Relaxed structures from a DFT study of gaseous Cu(OH)(Me-amd); name: (N,N'-dimethylacetamidinato)(hydroxo)copper

They can include metastable forms and fragments. An ion may have rearranged or come apart. Learned potentials proposed many of the starting structures.

The neutral form of Cu(OH)(Me-amd) (4 C, 1 Cu, 10 H, 2 N and 1 O atoms, doublet), relaxed in ωB97X-D3(BJ):
18
pbc="F F F"
Cu 0.073 0.008 -2.01
O 0.054 0.173 -3.783
H -0.504 0.861 -4.158
C 1.866 1.565 0.187
N 0.968 0.568 -0.347
C 0.114 -0.144 0.371
C -0.014 -0.111 1.868
N -0.652 -0.888 -0.417
C -1.787 -1.643 0.055
H 1.338 2.414 0.658
H 2.564 1.14 0.931
H 2.476 1.969 -0.633
H -0.973 0.352 2.148
H -0.014 -1.135 2.271
H 0.8 0.457 2.337
H -2.201 -2.23 -0.777
H -2.599 -1.001 0.447
H -1.508 -2.356 0.852

The cation of Cu(OH)(Me-amd) (4 C, 1 Cu, 10 H, 2 N and 1 O atoms, charge +1, triplet), relaxed in ωB97X-D3(BJ):
18
pbc="F F F"
Cu 0.114 0.006 -2.068
O 0.174 -0.108 -3.806
H 0.199 0.665 -4.386
C 2.433 -0.08 0.238
N 1.098 -0.034 -0.313
C -0.013 -0.022 0.429
C -0.105 -0.05 1.919
N -1.047 -0.001 -0.421
C -2.425 0.004 0.005
H 2.66 0.88 0.734
H 2.524 -0.885 0.985
H 3.154 -0.24 -0.572
H -0.89 0.636 2.269
H -0.371 -1.067 2.254
H 0.846 0.231 2.387
H -3.071 -0.235 -0.848
H -2.686 1.013 0.371
H -2.595 -0.714 0.823

The anion of Cu(OH)(Me-amd) (4 C, 1 Cu, 10 H, 2 N and 1 O atoms, charge -1, singlet), relaxed in ωB97X-D3(BJ):
18
pbc="F F F"
Cu -1.05 1.519 0.806
O -2.255 2.673 1.586
H -2.522 2.322 2.443
C -1.677 -1.294 0.742
N -0.519 -1.72 -0.007
C 0.342 -0.807 -0.362
C 1.531 -1.349 -1.146
N 0.282 0.52 -0.108
C 1.374 1.349 -0.599
H -2.312 -0.57 0.191
H -1.417 -0.799 1.702
H -2.302 -2.174 0.979
H 1.404 -2.433 -1.257
H 2.485 -1.149 -0.629
H 1.603 -0.889 -2.146
H 1.195 2.395 -0.31
H 2.363 1.068 -0.181
H 1.475 1.336 -1.704

The cation of Cu(Me-amd) (4 C, 1 Cu, 9 H and 2 N atoms, charge +1, doublet), relaxed in ωB97X-D3(BJ):
16
pbc="F F F"
Cu 1.52 1.714 1.401
C 2.206 -0.997 -0.461
N 1.426 0.036 0.188
C 0.095 0.095 0.078
C -0.774 -0.848 -0.696
N -0.375 1.14 0.774
C -1.79 1.426 0.816
H 2.067 -0.959 -1.554
H 3.267 -0.85 -0.229
H 1.895 -1.996 -0.111
H -1.493 -1.336 -0.019
H -0.194 -1.625 -1.207
H -1.355 -0.292 -1.448
H -2.177 1.614 -0.201
H -2.348 0.569 1.231
H -1.97 2.31 1.438

The anion of Cu(Me-amd) (4 C, 1 Cu, 9 H and 2 N atoms, charge -1, doublet), relaxed in ωB97X-D3(BJ):
16
pbc="F F F"
Cu -0.029 1.977 -2.444
C -2.068 0.782 -0.73
N -0.643 0.853 -0.985
C 0.115 0.115 -0.157
C 1.612 0.179 -0.412
N -0.397 -0.613 0.804
C 0.511 -1.366 1.637
H -2.324 1.119 0.293
H -2.452 -0.254 -0.812
H -2.601 1.417 -1.457
H 2.143 0.557 0.478
H 1.836 0.84 -1.262
H 2.014 -0.824 -0.629
H 1.24 -0.738 2.196
H 1.111 -2.122 1.085
H -0.068 -1.921 2.397
